Relaxed structures: Imm2 Cu2GeTe3(101) on P4/mmm MnPd(110)

2 cells of Cu2GeTe3(101) on 6 of MnPd(110), with [10-1] along [001]; the film is strained by −1.1% and −4.2% in the plane and +2.1% along its normal. The learned potential PET-MAD placed the film on the substrate, for up to three pairs of terminations. DFT then relaxed up to 6 Å on each side of the interface, with the rest of the substrate held and the rest of the film rigid, and the same atoms of each slab alone.

The interface (16 Cu, 8 Ge, 36 Mn, 36 Pd and 24 Te atoms), relaxed in r2SCAN+rVV10:
120
Lattice="7.1991 0 0 0 12.0559 0 0 0 35.84" pbc="T T F"
Pd 1.8 0 6.608
Pd 5.399 0 6.608
Mn 0 2.009 6.608
Mn 3.6 2.009 6.608
Pd 1.8 4.019 6.608
Pd 5.399 4.019 6.608
Mn 0 6.028 6.608
Mn 3.6 6.028 6.608
Pd 1.8 8.037 6.608
Pd 5.399 8.037 6.608
Mn 0 10.047 6.608
Mn 3.6 10.047 6.608
Mn 0 0 8.618
Mn 3.6 0 8.618
Pd 1.8 2.009 8.618
Pd 5.399 2.009 8.618
Mn 0 4.019 8.618
Mn 3.6 4.019 8.618
Pd 1.8 6.028 8.618
Pd 5.399 6.028 8.618
Mn 0 8.037 8.618
Mn 3.6 8.037 8.618
Pd 1.8 10.047 8.618
Pd 5.399 10.047 8.618
Pd 1.8 0 10.627
Pd 5.399 0 10.627
Mn 0 2.009 10.627
Mn 3.6 2.009 10.627
Pd 1.8 4.019 10.627
Pd 5.399 4.019 10.627
Mn 0 6.028 10.627
Mn 3.6 6.028 10.627
Pd 1.8 8.037 10.627
Pd 5.399 8.037 10.627
Mn 0 10.047 10.627
Mn 3.6 10.047 10.627
Pd 1.801 2.011 12.629
Pd 5.4 2.007 12.629
Mn -0.001 4.023 12.629
Mn 3.601 4.026 12.629
Pd 1.801 6.035 12.642
Pd 5.396 6.034 12.64
Mn -0.001 8.04 12.639
Mn 3.599 8.034 12.639
Pd 1.796 10.04 12.64
Pd 5.401 10.038 12.642
Mn 0.001 12.048 12.629
Mn 3.599 12.051 12.629
Mn 0 1.999 14.642
Mn 3.6 2.018 14.642
Pd 1.801 4.033 14.621
Pd 5.395 4.031 14.619
Pd 1.796 8.045 14.649
Pd 5.395 8.029 14.649
Pd 1.795 12.042 14.619
Pd 5.4 12.04 14.62
Mn 3.592 6.032 14.697
Mn 7.197 6.036 14.677
Mn 3.598 10.037 14.677
Mn 7.191 10.041 14.697
Mn 3.614 0.034 16.601
Pd 1.8 2.015 16.61
Pd 5.4 2.001 16.609
Mn 0.014 3.981 16.601
Mn 3.573 4.043 16.616
Mn 7.172 12.027 16.615
Pd 1.718 6.036 16.733
Pd 5.466 6.02 16.725
Mn 3.584 7.968 16.654
Mn 7.184 8.104 16.655
Pd 5.318 10.037 16.733
Pd 1.866 10.053 16.726
Cu 3.562 1.92 18.657
Cu 7.16 2.084 18.657
Te 1.671 0.178 18.808
Te 5.27 3.826 18.812
Cu 3.579 5.946 18.785
Cu 7.179 10.116 18.79
Ge 7.146 5.904 18.917
Te 1.701 8.038 18.892
Te 5.301 8.022 18.889
Ge 3.547 10.155 18.921
Te 5.374 0.134 18.988
Te 1.774 3.87 18.987
Cu 4.146 1.174 21.195
Cu 0.541 2.827 21.19
Ge 3.92 5.243 21.238
Cu 0.425 6.89 21.249
Ge 0.32 10.82 21.238
Cu 4.019 9.169 21.251
Te 6.461 0.951 22.302
Te 2.859 3.052 22.294
Te 6.429 4.887 22.267
Te 2.829 11.174 22.269
Te 2.714 7.226 22.363
Te 6.312 8.831 22.354
Cu 2.811 3.009 24.841
Cu 6.41 9.037 24.841
Cu 6.432 1.004 24.855
Cu 2.833 7.032 24.855
Ge 6.291 5.013 24.954
Ge 2.691 11.041 24.954
Te 1.525 1.091 25.85
Te 5.112 2.912 25.838
Te 1.606 5.021 25.773
Te 5.125 7.119 25.85
Te 1.513 8.94 25.838
Te 5.206 11.049 25.773
Cu 1.529 0.964 28.392
Cu 5.122 3.039 28.384
Cu 5.128 6.992 28.392
Cu 1.523 9.067 28.384
Ge 1.478 5.011 28.516
Ge 5.077 11.039 28.516
Te 3.865 1.072 29.382
Te 0.258 2.925 29.379
Te 3.901 5.016 29.4
Te 0.265 7.1 29.382
Te 3.858 8.953 29.379
Te 0.302 11.044 29.4

The strained slab of Imm2 Cu2GeTe3(101) alone (16 Cu, 8 Ge and 24 Te atoms), relaxed in r2SCAN+rVV10:
48
Lattice="7.1991 0 0 0 12.0559 0 0 0 25.6" pbc="T T F"
Ge 1.934 4.987 6.78
Ge 5.534 11.014 6.773
Cu 1.944 0.965 7.889
Cu 5.541 2.976 7.896
Cu 5.544 6.994 7.888
Cu 1.941 9.006 7.894
Te 4.345 0.876 8.176
Te 0.744 3.063 8.173
Te 0.745 6.906 8.179
Te 4.344 9.092 8.17
Te 0.6 11.014 8.25
Te 4.201 4.986 8.251
Cu 4.276 0.968 10.709
Cu 0.669 2.978 10.706
Cu 0.676 6.996 10.712
Cu 4.269 9.006 10.703
Ge 4.121 4.989 10.913
Ge 0.522 11.017 10.912
Te 6.692 4.988 11.666
Te 3.093 11.016 11.665
Te 6.566 1.092 11.765
Te 2.964 2.854 11.755
Te 2.968 7.121 11.765
Te 6.563 8.883 11.755
Cu 6.634 0.974 14.277
Cu 3.013 2.979 14.262
Cu 3.034 7.002 14.277
Cu 6.612 9.007 14.262
Ge 6.493 4.983 14.376
Ge 2.893 11.011 14.376
Te 1.808 4.99 15.195
Te 5.408 11.018 15.195
Te 1.727 1.061 15.272
Te 5.314 2.882 15.259
Te 5.326 7.089 15.272
Te 1.715 8.91 15.259
Cu 1.731 0.933 17.813
Cu 5.324 3.009 17.806
Cu 5.33 6.961 17.813
Cu 1.725 9.037 17.806
Ge 1.679 4.981 17.938
Ge 5.279 11.009 17.938
Te 4.066 1.041 18.803
Te 0.46 2.894 18.801
Te 4.103 4.985 18.822
Te 0.467 7.069 18.803
Te 4.059 8.922 18.801
Te 0.504 11.013 18.822
